Relaxed structures: amorphous SiO2/HfO2 with an oxide layer of 50% Cs and 50% Zr

Each slab has the added oxide between SiO2 below and HfO2 above. Learned potentials melted, quenched and relaxed it. DFT then relaxed only its middle, for up to 12 steps.

A slab (Cs4Hf24O106Si24Zr4), relaxed in r2SCAN:
162
Lattice="10.5 0 0 0 10.5 0 0 0 30" pbc="T T F"
O 2.17 0.05 5.327
O 9.89 1.242 5.286
O 4.675 0.869 5.352
O 7.197 1.579 5.529
O 4.207 8.718 5.689
O 5.341 3.475 5.807
Si 0.76 0.581 5.98
Si 3.661 10.243 5.957
Si 5.706 1.906 6.072
O 4.379 6.017 6.066
O 2.787 3.875 6.169
Si 8.631 1.666 6.279
Si 4.265 4.461 6.521
Si 4.683 7.5 6.679
O 0.191 9.733 6.686
O 0.354 4.46 6.837
O 1.183 1.843 6.905
O 8.65 3.185 6.869
O 6.298 7.531 6.941
Si 1.56 3.396 7.116
O 8.454 5.859 7.243
O 8.646 0.603 7.522
Si 9.352 4.511 7.472
O 3.704 10.429 7.582
O 5.608 1.663 7.689
Si 7.62 7.162 7.828
O 8.622 8.437 7.825
Si 9.533 9.768 7.829
O 3.813 7.754 8.035
O 4.452 4.374 8.145
Si 4.726 0.668 8.612
O 2.054 3.38 8.661
O 9.582 4.357 9.068
O 6.923 6.798 9.237
O 1.474 7.997 9.236
O 10.298 10.002 9.209
O 6.003 10.259 9.193
Si 3.267 4.319 9.27
Si 3.001 7.485 9.381
O 2.93 5.879 9.702
O 3.827 0.711 9.994
Si 0.658 9.055 10.162
Si 8.977 4.018 10.518
O 7.461 4.593 10.538
O 3.643 8.474 10.519
O 3.769 3.588 10.596
Si 6.733 10.302 10.633
Si 6.905 6.133 10.711
O 8.175 9.603 10.702
O 9.286 2.444 10.925
O 1.653 10.024 11.006
Si 3.27 10.016 10.988
O 6.693 1.347 11.202
O 10.262 8.189 11.174
O 5.495 5.985 11.494
O 7.947 7.05 11.537
O 5.926 9.394 11.711
Si 8.75 8.472 11.77
O 9.567 4.493 12.019
Zr 4.323 4.475 12.233
Si 9.537 2.88 12.517
O 3.733 10.264 12.543
Si 6.635 1.942 12.715
O 5.68 3.219 12.939
Si 5.248 9.9 13.08
O 8.121 2.398 13.252
O 8.822 8.82 13.296
O 2.752 4.526 13.357
O 0.237 2.562 13.488
O 6.049 0.718 13.64
O 5.31 8.707 14.131
Cs 7.895 6.102 14.195
Cs 1.29 7.895 14.199
Zr 1.522 3.624 14.838
Cs 9.142 0.202 15.392
O 2.46 2.126 15.738
Si 5.041 8.435 15.725
O 3.901 7.296 15.784
O 0.023 4.355 16.014
O 2.611 4.782 16.122
Cs 7.056 3.276 16.343
O 6.468 7.891 16.328
O 4.406 9.766 16.346
O 8.428 6.06 17.028
Zr 2.87 0.389 17.146
O 1.233 9.745 17.213
O 1.126 6.889 17.299
Hf 3.087 6.412 17.354
Si 7.683 7.463 17.404
O 8.745 8.683 17.412
O 4.594 1.972 17.452
Hf 3.186 3.382 17.507
O 4.605 4.989 17.577
Zr 10.345 5.39 17.82
O 1.807 1.95 18.161
Hf 10.373 8.986 18.686
O 1.863 4.783 18.843
O 4.244 7.22 18.848
O 6.885 7.249 18.829
O 9.289 0.305 18.91
O 9.63 3.556 18.96
O 3.797 10.433 18.953
O 6.416 0.062 19.103
O 6.568 3.631 19.091
O 9.798 7.024 19.159
Hf 5.458 1.868 19.449
Hf 0.179 1.74 19.452
O 4.002 3.461 19.452
Hf 5.354 5.342 19.479
Hf 5.294 8.882 19.568
O 1.089 10.238 19.858
Hf 7.972 0.052 20.579
Hf 8.168 3.694 20.562
Hf 8.306 7.08 20.633
Hf 2.806 0.25 20.726
Hf 2.577 4.014 20.668
O 6.958 5.476 20.702
O 7.037 1.887 20.77
O 1.72 2.183 20.757
O 6.855 8.778 20.849
O 9.394 8.932 20.865
O 4.31 1.628 21.082
O 9.488 1.9 21.077
O 4.106 5.337 21.054
O 9.408 5.335 21.129
O 4.088 9.117 21.091
O 2.979 0.156 22.741
O 8.23 0.153 22.735
O 2.988 3.649 22.74
O 8.239 3.643 22.736
O 2.981 7.158 22.744
O 8.233 7.153 22.737
O 0.258 0.154 22.935
O 5.507 0.152 22.937
O 0.267 3.65 22.929
O 5.516 3.651 22.928
O 0.26 7.152 22.936
O 5.508 7.154 22.938
Hf 4.395 1.903 23.224
Hf 9.645 1.902 23.221
Hf 4.399 5.4 23.225
Hf 9.65 5.398 23.22
Hf 4.393 8.904 23.23
Hf 9.644 8.903 23.222
Hf 1.728 0.154 24.326
Hf 6.98 0.151 24.322
Hf 6.984 3.648 24.32
Hf 1.732 3.651 24.323
Hf 1.73 7.153 24.326
Hf 6.983 7.151 24.322
O 3.023 1.903 24.698
O 5.833 1.904 24.75
O 8.273 1.897 24.695
O 0.587 5.4 24.749
O 3.027 5.402 24.694
O 5.839 5.399 24.75
O 8.278 5.397 24.688
O 0.581 8.903 24.749
O 3.022 8.908 24.702
O 8.274 8.903 24.692
O 0.581 1.906 24.75
O 5.834 8.902 24.752

A slab (Cs4Hf24O106Si24Zr4), relaxed in r2SCAN:
162
Lattice="10.5 0 0 0 10.5 0 0 0 30" pbc="T T F"
O 2.688 8.373 5.274
O 5.634 8.903 5.314
O 8.114 7.74 5.372
O 8.917 5.226 5.607
O 0.233 7.231 5.596
O 9.83 2.774 5.819
O 2.514 5.866 5.944
O 7.098 3.295 6.023
Si 9.237 6.753 6.034
Si 4.132 8.754 5.976
O 1.936 1.716 6.095
Si 1.753 7.309 6.122
Si 7.04 8.724 6.118
O 4.581 2.198 6.284
Si 8.638 3.799 6.32
O 4.945 4.82 6.265
O 7.721 10.191 6.338
Si 0.407 1.832 6.646
O 3.812 10.216 6.584
O 10.269 0.332 6.691
Si 5.612 3.394 6.688
Si 3.354 1.25 6.796
Si 3.883 5.871 6.84
O 4.424 7.41 6.864
Si 8.854 0.055 7.45
O 6.888 8.104 7.64
O 9.16 6.843 7.657
O 1.863 7.658 7.741
O 8.757 3.938 7.947
O 0.353 2.418 8.185
O 8.46 1.379 8.3
O 5.71 3.415 8.292
O 3.043 1.366 8.364
O 3.432 5.638 8.395
Si 8.254 7.881 8.512
O 9.001 9.326 8.495
Si 9.342 2.672 8.778
Si 2.546 6.866 9.02
Si 3.085 1.975 9.876
Si 5.729 3.511 9.883
O 3.566 7.826 9.86
O 1.414 6.293 10.025
O 7.77 7.276 9.951
O 9.592 2.972 10.345
O 4.219 3.094 10.271
O 6.246 5.003 10.273
O 1.768 2.728 10.396
O 6.721 2.478 10.62
O 3.392 0.597 10.659
O 0.202 0.666 10.73
Si 6.854 6.328 10.968
O 7.714 0.063 11.085
Si 0.382 2.227 11.092
O 0.703 8.502 11.247
Si 4 7.715 11.417
Zr 9.533 9.705 11.409
Si 1.196 7.013 11.48
O 5.501 7.059 11.568
Si 6.898 1.288 11.716
Si 3.964 0.231 12.108
O 2.744 6.903 12.149
O 7.852 5.874 12.195
O 4.098 9.11 12.204
O 5.444 0.824 12.278
O 0.073 6.223 12.383
O 8.733 8.218 12.589
O 0.51 2.443 12.679
Si 9.089 6.725 12.94
O 7.578 1.816 13.093
O 9.758 0.032 13.202
O 3.021 0.816 13.251
Zr 1.101 0.775 13.897
Cs 1.904 4.603 14.237
Zr 8.22 0.55 14.543
O 9.045 6.391 14.543
Cs 6.878 4.327 14.571
O 1.523 9.561 14.81
Cs 4.802 7.762 15.097
O 7.19 9.615 15.444
O 1.596 2.008 15.489
O 9.954 0.759 15.572
O 0.888 6.868 15.754
O 7.566 1.947 15.902
Si 9.784 6.762 16.011
Cs 4.396 1.056 16.273
Si 0.5 1.512 16.571
O 9.519 8.3 16.589
Zr 1.244 8.737 16.569
O 9.365 5.657 17.09
O 3.136 8.79 17.056
Hf 7.551 8.993 17.319
O 10.218 2.589 17.44
O 7.241 7.081 17.423
O 1.139 0.354 17.547
Hf 8.246 1.98 17.709
O 5.895 9.766 18.09
O 8.67 0.1 18.298
O 6.453 1.915 18.655
O 2.743 3.011 18.708
O 1.336 7.767 18.66
O 8.194 3.78 18.83
Hf 8.281 5.883 18.822
O 4.233 6.852 19.03
Hf 3.251 8.544 19.082
O 3.445 0.151 19.205
Hf 1.874 1.397 19.276
Hf 5.519 0.143 19.87
O 10.063 5.537 19.937
O 7.145 7.062 19.967
O 10.372 1.776 20.057
Hf 6.518 3.232 20.246
O 5.178 4.754 20.337
Hf 9.102 0.023 20.402
O 9.963 8.77 20.433
Hf 3.422 3.719 20.489
Hf 0.738 7.269 20.475
O 4.853 8.848 20.538
Hf 9.535 3.629 20.613
Hf 5.341 6.916 20.62
O 7.305 9.885 20.559
O 5.035 2.031 20.722
O 2.242 8.509 20.948
O 8.024 2.02 20.98
O 7.818 4.788 20.963
O 2.281 5.271 20.981
O 2.364 2.036 21.059
O 3.839 0.046 22.617
O 9.088 0.048 22.616
O 9.085 3.548 22.617
O 3.834 3.556 22.614
O 3.84 7.048 22.615
O 9.089 7.051 22.614
O 6.562 0.049 22.808
O 1.312 0.05 22.812
O 1.309 3.549 22.812
O 6.559 3.55 22.811
O 1.315 7.051 22.806
O 6.564 7.051 22.814
Hf 2.425 1.8 23.101
Hf 7.676 1.8 23.101
Hf 2.428 5.301 23.099
Hf 7.676 5.3 23.1
Hf 2.431 8.801 23.1
Hf 7.68 8.8 23.101
Hf 5.096 0.048 24.198
Hf 10.343 0.047 24.2
Hf 10.339 3.548 24.2
Hf 5.088 3.55 24.198
Hf 5.093 7.049 24.2
Hf 10.346 7.05 24.196
O 0.989 1.799 24.628
O 3.799 1.805 24.569
O 6.239 1.798 24.623
O 9.048 1.8 24.573
O 0.989 5.3 24.622
O 3.796 5.303 24.575
O 6.238 5.298 24.625
O 9.049 5.303 24.571
O 0.995 8.798 24.623
O 3.804 8.799 24.574
O 6.245 8.801 24.626
O 9.055 8.801 24.574

A slab (Cs4Hf24O106Si24Zr4), relaxed in r2SCAN:
162
Lattice="10.5 0 0 0 10.5 0 0 0 30" pbc="T T F"
O 8.064 9.692 5.237
O 6.904 7.275 5.479
O 8.141 2.042 5.678
O 1.685 6.778 5.748
O 1.143 9.414 5.742
O 9.667 7.594 5.753
O 4.306 6.373 5.875
Si 8.178 8.204 5.942
O 1.596 1.596 6.056
O 2.412 4.269 6.116
Si 8.206 0.493 6.232
Si 0.683 7.931 6.276
O 10.346 3.455 6.431
Si 2.838 5.842 6.402
Si 5.647 7.048 6.531
Si 0.858 0.258 6.624
O 9.749 0.4 6.746
Si 1.409 3.101 6.689
Si 8.802 3.103 6.755
O 8.108 4.556 6.93
O 6.993 0.261 7.327
O 5.395 8.51 7.26
O 7.948 8.412 7.563
O 6.148 6.028 7.679
O 0.767 7.976 7.906
O 2.857 6.079 7.996
Si 6.639 9.309 7.995
O 1.36 10.481 8.147
O 8.52 2.298 8.152
Si 7.375 5.182 8.247
O 1.627 2.932 8.276
Si 0.899 9.18 8.997
O 8.531 5.942 9.065
O 6.852 3.969 9.181
Si 7.646 2.588 9.526
Si 3.482 5.893 9.498
O 6.352 9.08 9.545
O 3.617 4.242 9.571
Si 2.341 3.215 9.668
O 9.991 9.595 9.727
O 4.684 6.966 9.86
O 6.511 1.517 9.992
O 1.919 8.862 10.233
O 2.686 1.744 10.252
Si 8.47 6.281 10.635
Si 5.831 7.907 10.562
O 1.227 3.814 10.693
O 2.465 6.201 10.712
O 8.598 2.72 10.854
O 9.626 7.346 10.914
O 6.99 6.837 10.956
Si 9.559 8.937 11.139
Si 5.931 1.72 11.534
O 8.801 5.13 11.68
O 8.16 9.351 11.715
Si 2.947 1.34 11.791
O 5.778 3.282 11.803
O 4.496 1.056 11.868
O 5.592 8.805 11.902
Si 1.773 9.01 11.853
Si 8.759 3.603 12.229
Si 1.237 3.726 12.304
Si 2.783 6.189 12.312
O 0.208 9.172 12.265
O 2.354 10.433 12.337
O 6.805 0.784 12.536
O 2.291 2.527 12.723
O 2.42 7.771 12.695
Si 6.851 9.647 12.664
O 10.271 3.287 12.826
O 4.217 5.697 12.799
O 1.629 5.175 12.943
O 7.76 3.549 13.459
Zr 5.762 4.382 13.531
Cs 9.116 7.15 14.229
O 6.989 9.2 14.155
O 4.959 3.13 14.759
O 6.531 5.754 14.798
Cs 4.056 9.283 14.904
Cs 0.264 1.88 15.482
O 2.241 4.044 15.889
Cs 7.12 0.904 16.024
Zr 3.915 3.142 16.49
Zr 1.008 5.482 16.682
Zr 6.419 6.293 16.692
O 0.361 7.379 16.822
O 9.932 4.417 16.879
O 4.25 1.164 16.959
O 8.009 7.489 17.018
O 5.031 7.612 16.97
O 5.015 4.662 17.197
Hf 9.49 8.029 18.229
O 8.547 9.949 18.47
O 3.421 2.975 18.634
O 1.349 5.229 18.567
O 8.657 2.475 18.691
O 5.918 9.793 18.737
O 0.695 2.427 18.776
O 0.529 9.675 18.77
Hf 4.66 0.938 18.944
O 5.894 2.606 18.892
O 6.345 6.073 18.86
Hf 4.917 7.959 18.939
Hf 9.916 4.142 18.974
O 9.308 6.12 19.027
O 3.398 9.186 19.098
Hf 9.852 0.849 19.236
Hf 4.756 4.487 19.297
O 3.724 6.377 19.404
O 8.532 8.059 20.229
O 3.147 0.914 20.27
Hf 2.096 2.645 20.258
Hf 7.311 2.586 20.33
Hf 1.869 9.643 20.253
Hf 7.304 9.698 20.262
Hf 2.015 5.92 20.362
Hf 7.674 6.179 20.37
O 8.496 4.282 20.473
O 8.496 0.845 20.697
O 3.259 4.295 20.725
O 1.163 7.765 20.712
O 6 7.925 20.738
O 0.7 0.847 20.814
O 5.944 0.864 20.78
O 0.673 4.297 20.768
O 6.038 4.344 20.834
O 1.922 2.593 22.444
O 1.927 6.089 22.444
O 7.178 6.083 22.449
O 1.922 9.586 22.444
O 7.178 2.59 22.453
O 7.172 9.592 22.451
O 4.648 2.589 22.638
O 9.899 2.593 22.648
O 4.651 6.089 22.646
O 9.899 6.093 22.641
O 4.646 9.592 22.646
O 9.892 9.589 22.636
Hf 0.508 0.839 22.924
Hf 5.763 0.841 22.935
Hf 0.513 4.343 22.93
Hf 5.765 4.338 22.932
Hf 0.512 7.843 22.926
Hf 5.761 7.84 22.932
Hf 3.175 2.589 24.028
Hf 8.426 2.59 24.039
Hf 3.175 6.088 24.032
Hf 8.428 6.089 24.034
Hf 3.172 9.589 24.031
Hf 8.426 9.588 24.033
O 1.876 0.839 24.397
O 7.129 0.843 24.412
O 1.877 4.344 24.407
O 7.129 4.339 24.41
O 1.879 7.841 24.401
O 7.131 7.839 24.402
O 4.317 0.844 24.456
O 9.571 0.835 24.452
O 4.319 4.335 24.451
O 9.573 4.344 24.457
O 4.32 7.838 24.457
O 9.573 7.842 24.454

A slab (Cs4Hf24O106Si24Zr4), relaxed in r2SCAN:
162
Lattice="10.5 0 0 0 10.5 0 0 0 30" pbc="T T F"
O 5.563 3.87 5.331
O 8.309 4.967 5.345
O 2.836 3.386 5.565
O 0.028 6.51 5.605
O 0.514 9.245 5.721
O 0.252 3.848 5.829
O 1.137 1.319 6.023
Si 7.028 4.199 6.033
Si 9.777 5.136 6.067
O 6.629 0.207 6.226
O 9.182 0.542 6.244
O 7.637 2.713 6.241
Si 4.324 3.213 6.207
O 4.456 1.588 6.336
Si 1.472 2.885 6.302
Si 0.607 7.782 6.435
O 4.326 9.26 6.384
Si 0.201 0.11 6.556
Si 7.81 1.194 6.741
Si 5.103 0.162 6.777
O 2.194 7.564 6.753
O 6.644 5.121 7.328
Si 3.623 8.075 7.324
O 4.559 6.758 7.537
O 4.365 4.037 7.63
O 9.522 5.233 7.654
O 10.154 7.907 7.758
O 1.792 2.909 7.893
Si 5.218 5.362 8.096
O 0.399 10.289 8.177
O 7.838 1.337 8.343
O 5.194 0.178 8.385
O 3.38 8.829 8.749
Si 10.381 8.952 8.99
Si 9.534 4.771 9.159
O 9.052 3.262 9.382
Si 1.552 3.436 9.41
Si 4.2 10.09 9.496
O 0.605 4.757 9.613
O 5.657 5.384 9.616
Si 8.484 1.798 9.788
O 3.052 3.738 9.889
O 8.528 5.807 9.866
O 1.089 8.472 9.943
O 9.084 8.702 10.013
O 3.458 0.946 10.057
O 9.621 0.817 10.405
Si 7.008 5.823 10.421
O 1.1 2.322 10.467
O 5.299 2.782 10.456
Si 3.73 2.456 10.622
O 6.661 7.372 10.614
O 5.083 9.54 10.732
O 7.554 2.08 11.118
Si 0.377 1.221 11.458
Si 6.435 3.17 11.524
O 7.061 4.667 11.543
Si 6.064 8.548 11.536
Si 1.29 8.872 11.494
Si 8.851 8.416 11.645
O 1.492 10.477 11.585
O 2.516 7.872 11.94
O 7.449 9.298 12.011
O 3.338 2.731 12.197
O 10.352 8.727 12.274
O 3.904 5.417 12.527
O 8.545 7.101 12.584
O 5.105 7.836 12.645
Si 3.67 7.058 12.809
O 10.44 1.765 12.854
O 5.683 3.244 12.989
Si 4.13 3.859 13.095
Cs 0.508 4.579 13.054
O 3.13 7.214 14.284
O 3.644 3.705 14.594
Zr 8.471 7.256 14.698
Cs 3.845 0.508 15.108
O 9.278 5.501 15.478
O 6.776 6.624 15.539
Cs 7.068 3.753 15.638
O 10.198 7.836 15.605
Cs 10.109 0.385 15.698
O 7.791 8.932 15.762
O 1.808 5.385 16.09
Hf 3.33 7.079 16.22
O 4.597 8.573 16.467
Hf 3.261 3.947 16.569
Zr 0.133 6.277 16.718
O 4.377 5.62 16.924
Zr 6.445 8.058 16.896
O 1.816 2.665 17.123
O 4.765 2.712 17.097
O 1.778 7.68 17.261
O 7.188 6.989 18.52
O 10.224 4.439 18.698
O 10.14 7.053 18.673
O 2.942 9.646 18.726
O 7.07 9.571 18.654
O 6.936 1.848 18.776
O 10.096 1.869 18.795
O 3.228 4.096 18.866
O 6.889 4.354 18.872
O 10.226 9.612 18.861
Hf 1.304 3.055 18.977
Hf 5.261 3.089 18.956
Hf 1.406 8.446 19.057
Hf 8.503 3 19.347
Hf 8.567 8.313 19.276
O 4.827 1.492 20.05
O 4.887 6.685 20.086
Hf 6.72 0.308 20.225
O 1.675 1.5 20.203
O 1.723 6.758 20.164
Hf 6.692 5.833 20.255
Zr 3.352 0.133 20.352
Hf 10.287 0.491 20.368
Hf 3.36 5.508 20.401
Hf 10.287 5.685 20.352
O 8.498 1.556 20.725
O 8.525 6.853 20.686
O 5.074 4.249 20.805
O 1.407 4.293 20.798
O 8.653 4.323 20.845
O 8.514 9.58 20.845
O 1.441 9.523 20.87
O 5.099 9.616 20.854
O 3.275 0.221 22.474
O 6.78 0.219 22.473
O 10.278 0.223 22.474
O 3.284 5.472 22.487
O 6.783 5.471 22.487
O 10.286 5.476 22.494
O 3.279 2.945 22.679
O 6.782 2.944 22.676
O 10.281 2.948 22.682
O 3.284 8.192 22.671
O 6.782 8.19 22.672
O 10.283 8.194 22.68
Hf 1.532 4.062 22.975
Hf 5.031 4.06 22.968
Hf 8.531 4.062 22.973
Hf 1.533 9.31 22.956
Hf 5.032 9.308 22.954
Hf 8.531 9.307 22.958
Hf 3.278 1.47 24.062
Hf 6.78 1.47 24.061
Hf 10.279 1.47 24.063
Hf 3.285 6.725 24.069
Hf 6.782 6.723 24.07
Hf 10.285 6.727 24.076
O 1.527 0.175 24.431
O 5.03 0.177 24.425
O 8.528 0.175 24.43
O 5.035 5.428 24.442
O 8.533 5.428 24.448
O 1.529 2.616 24.497
O 5.029 2.617 24.491
O 8.528 2.617 24.495
O 1.54 5.429 24.451
O 1.536 7.873 24.489
O 5.033 7.873 24.49
O 8.531 7.871 24.491

A slab (Cs4Hf24O106Si24Zr4), relaxed in r2SCAN:
162
Lattice="10.5 0 0 0 10.5 0 0 0 30" pbc="T T F"
O 8.124 0.929 5.323
O 9.106 3.44 5.524
O 7.974 6.078 5.467
O 7.489 8.835 5.54
O 5.513 0.102 5.636
O 0.269 1.223 5.595
Si 9.298 1.867 5.961
Si 7.098 10.354 5.985
O 2.879 0.58 6.135
O 4.642 2.486 6.228
Si 8.251 4.642 6.246
Si 7.268 7.373 6.221
O 5.643 7.14 6.26
O 6.774 4.021 6.446
O 1.047 9.253 6.4
Si 1.318 0.357 6.516
Si 4.408 0.924 6.52
O 4.247 4.987 6.483
O 2.831 7.26 6.579
Si 5.257 3.793 6.914
Si 4.265 6.544 6.903
Si 1.547 7.996 7.306
O 7.22 0.104 7.597
O 9.171 1.807 7.581
O 9.016 5.047 7.635
O 0.276 7.023 7.589
O 8.074 7.434 7.654
O 4.71 0.629 8.11
O 1.049 0.831 8.053
Si 9.333 6.546 8.209
O 5.75 8.758 8.413
O 5.366 3.629 8.527
O 4.401 6.579 8.525
Si 10.263 1.562 8.734
O 2.059 8.61 8.714
Si 6.03 10.327 8.65
O 2.837 3.448 9.087
O 0.217 3.028 9.262
Si 5.183 7.658 9.481
Si 4.245 4.042 9.595
O 9.361 6.599 9.807
O 9.71 0.65 9.936
O 6.4 0.184 10.147
Si 1.537 3.413 10.091
Si 2.547 8.621 10.242
O 6.166 6.849 10.433
O 4.144 8.511 10.373
O 1.363 4.799 10.852
O 2.174 10.027 10.931
O 4.347 4.666 10.969
O 1.823 2.187 11.081
O 2.006 7.353 11.056
O 9.799 8.801 11.143
Si 9.364 7.24 11.297
Si 9.584 10.386 11.354
O 6.734 2.267 11.645
Si 6.625 0.631 11.714
Si 1.778 0.792 11.838
Si 1.464 6.059 11.861
Si 6.49 6.425 12.005
O 8.182 0.149 12.064
O 7.996 7.106 12.105
O 6.7 4.813 12.184
O 10.431 6.46 12.222
O 0.266 0.452 12.361
O 5.644 0.063 12.782
Si 6.344 3.35 12.772
O 2.814 0.97 13.053
O 2.239 5.807 13.238
O 5.621 7.019 13.168
O 4.812 2.998 13.263
Cs 3.589 8.73 13.722
Si 3.605 2.141 13.893
O 7.21 3.245 14.15
O 2.489 3.192 14.332
O 10.283 4.05 14.457
Cs 7.42 9.006 14.553
Zr 1.508 4.846 14.888
O 3.978 1.299 15.25
Zr 8.548 4.126 15.336
Cs 4.948 5.523 15.465
O 0.996 6.707 15.716
Cs 0.53 1.189 15.774
O 8.511 5.985 15.997
O 2.152 4.358 16.811
O 9.137 3.218 16.932
Zr 4.824 1.403 16.979
O 5.828 3.093 16.992
Zr 10.062 6.84 16.953
O 9.231 8.663 17.091
O 5.81 10.186 17.067
O 3.888 2.568 18.548
O 0.014 5.435 18.503
O 3.856 0.074 18.69
Hf 2.342 3.925 18.699
O 4.196 5.15 18.735
O 0.71 7.901 18.681
O 3.934 8.023 18.692
O 7.523 2.505 18.848
O 0.619 2.797 18.759
O 7.501 5.075 18.755
O 0.645 10.482 18.785
Hf 9.239 3.701 18.869
Hf 5.85 3.773 18.926
Hf 5.606 9.346 18.885
Hf 9.453 9.281 18.96
O 7.587 10.101 18.998
Hf 2.284 9.1 19.246
O 6.053 7.576 19.871
O 9.095 7.611 20.044
Hf 0.498 6.466 20.235
Hf 4.104 6.518 20.163
Hf 7.568 1.182 20.316
Hf 0.584 1.399 20.312
Hf 3.939 1.365 20.346
Hf 7.548 6.293 20.336
O 5.69 2.398 20.449
O 2.163 5.19 20.41
O 9.31 2.381 20.496
O 2.315 2.482 20.576
O 2.307 7.666 20.63
O 5.644 10.352 20.681
O 9.329 5.126 20.769
O 5.77 5.164 20.777
O 2.308 10.4 20.794
O 9.375 10.405 20.776
O 0.527 1.026 22.411
O 4.027 1.033 22.408
O 7.527 1.033 22.41
O 0.531 6.276 22.415
O 4.028 6.285 22.412
O 7.527 6.286 22.415
O 0.529 3.75 22.605
O 4.028 3.758 22.608
O 7.531 3.76 22.603
O 0.528 9 22.596
O 4.029 9.007 22.61
O 7.527 9.007 22.608
Hf 2.278 4.872 22.898
Hf 5.779 4.876 22.893
Hf 9.282 4.874 22.896
Hf 2.277 10.12 22.889
Hf 5.777 10.124 22.895
Hf 9.279 10.123 22.89
Hf 0.527 2.283 23.996
Hf 4.027 2.285 23.994
Hf 7.528 2.289 23.992
Hf 0.528 7.538 23.994
Hf 4.027 7.535 23.999
Hf 7.527 7.539 23.999
O 2.276 0.991 24.361
O 5.775 0.995 24.364
O 9.277 0.993 24.363
O 2.276 3.432 24.426
O 5.78 3.436 24.418
O 9.278 3.435 24.423
O 2.281 6.243 24.369
O 5.776 6.245 24.367
O 9.278 6.245 24.368
O 2.273 8.685 24.42
O 5.778 8.687 24.427
O 9.282 8.687 24.419

A slab (Cs4Hf24O106Si24Zr4), relaxed in r2SCAN:
162
Lattice="10.5 0 0 0 10.5 0 0 0 30" pbc="T T F"
O 7.371 4.934 5.38
O 4.651 5.591 5.352
O 1.428 1.684 5.628
O 9.384 2.866 5.622
O 2.756 3.813 5.588
O 6.246 7.569 5.567
O 9.777 0.232 5.892
Si 6.162 5.963 5.87
O 4.251 1.66 6.054
Si 10.389 1.69 6.196
O 6.855 2.518 6.232
Si 8.045 3.649 6.209
Si 3.29 5.213 6.171
O 2.093 6.323 6.183
O 6.211 10.37 6.193
Si 2.782 2.344 6.276
O 8.3 8.687 6.34
O 0.492 8.458 6.53
Si 6.706 8.83 6.513
Si 5.757 1.38 6.668
Si 9.676 9.382 6.776
Si 1.117 7.121 7.222
O 6.214 5.723 7.475
O 8.59 4.231 7.649
O 3.717 4.89 7.701
O 10.267 6.33 7.708
O 10.495 1.789 7.828
O 2.528 2.356 7.895
O 6.161 8.542 8.01
O 5.701 1.542 8.28
O 9.468 9.701 8.346
O 0.676 4.146 8.512
Si 9.78 4.975 8.474
Si 5.046 5.304 8.507
O 2.06 7.514 8.493
Si 1.121 2.605 8.669
O 5.547 4.046 9.348
Si 5.32 8.224 9.419
O 5 6.609 9.489
Si 5.838 2.479 9.567
Si 2.266 8.341 9.809
O 3.813 8.823 9.772
O 1.298 9.621 9.754
Si 10.16 9.552 9.796
O 9.698 5.582 10.017
O 7.358 2.338 10.105
O 1.026 2.221 10.261
O 9.738 8.14 10.509
O 9.755 0.369 10.559
O 4.78 1.98 10.666
O 6.148 8.784 10.686
Si 0.018 6.757 10.906
O 1.628 7.237 10.861
Si 0.093 1.468 11.425
Si 7.779 1.787 11.579
O 7.567 0.197 11.731
O 9.251 2.36 11.901
Si 6.365 9.675 12.065
Si 5.033 1.786 12.254
O 10.407 6.208 12.408
O 5.083 0.167 12.477
O 6.569 2.378 12.572
O 0.787 0.804 12.684
Cs 7.442 5.347 12.79
O 2.154 4.741 12.942
O 3.957 2.615 13.073
Cs 3.788 7.58 13.111
O 6.601 8.691 13.269
Si 0.726 5.341 13.56
Si 3.223 3.87 13.874
O 10.268 4.167 14.047
O 9.139 9.164 14.047
O 4.385 4.864 14.376
Zr 0.207 10.187 14.47
O 1.929 9.135 14.679
O 1.094 6.305 14.797
O 2.345 3.134 14.995
O 6.214 6.882 15.133
Hf 7.595 8.329 15.077
O 10.141 1.398 15.341
Zr 0.476 3.097 15.707
Cs 7.24 2.029 15.865
O 8.819 6.878 15.869
Hf 1.558 7.739 16.079
Zr 4.912 5.812 16.181
O 3.451 7.128 16.293
Cs 3.504 0.747 16.416
O 0.101 9.281 16.449
O 7.023 9.513 16.506
O 9.684 4.44 16.709
Si 8.597 5.636 16.816
O 7.097 4.959 16.868
O 4.282 4.055 17.034
O 0.992 2.925 17.622
O 1.191 7.682 18.099
O 5.62 0.756 18.326
O 8.862 0.53 18.441
O 1.599 0.153 18.518
O 8.825 5.872 18.456
O 5.196 5.965 18.521
Zr 0.029 9.429 18.498
Hf 7.124 9.886 18.484
O 1.797 5.208 18.725
Hf 10.482 4.196 18.782
Hf 3.648 4.35 18.849
O 8.645 8.481 18.791
Hf 6.91 4.684 18.954
O 8.418 3.343 19.157
O 3.261 2.518 19.444
O 5.571 3.453 19.653
O 6.224 8.586 19.675
O 3.322 8.084 19.945
Hf 1.752 6.908 19.98
Hf 1.763 1.306 20.061
Hf 5.095 1.499 20.055
Hf 8.936 1.61 20.124
O 0.227 2.76 20.146
Hf 8.964 7.083 20.171
Hf 5.005 7.189 20.179
O 0.155 8.156 20.32
O 7.061 0.669 20.522
O 10.409 5.592 20.514
O 7.09 5.878 20.545
O 10.446 0.281 20.598
O 3.536 5.562 20.609
O 3.527 0.37 20.671
O 5.254 1.575 22.245
O 8.763 1.578 22.243
O 1.76 6.825 22.247
O 5.257 6.826 22.247
O 8.761 6.829 22.245
O 1.76 1.576 22.251
O 1.758 4.303 22.441
O 5.255 4.304 22.436
O 8.757 4.306 22.438
O 1.76 9.552 22.439
O 5.256 9.554 22.443
O 8.76 9.558 22.439
Hf 0.011 0.174 22.732
Hf 3.507 0.172 22.736
Hf 7.008 0.171 22.73
Hf 0.007 5.423 22.73
Hf 3.506 5.424 22.732
Hf 7.006 5.423 22.73
Hf 1.757 2.839 23.832
Hf 5.256 2.838 23.826
Hf 8.757 2.837 23.825
Hf 1.758 8.088 23.83
Hf 5.257 8.087 23.831
Hf 8.759 8.09 23.827
O 0.008 1.548 24.202
O 3.509 1.549 24.205
O 7.009 1.548 24.196
O 0.008 6.8 24.199
O 3.507 6.798 24.202
O 7.009 6.798 24.199
O 0.005 3.989 24.256
O 3.507 3.99 24.258
O 7.005 3.987 24.252
O 0.008 9.241 24.257
O 3.506 9.239 24.263
O 7.008 9.239 24.256
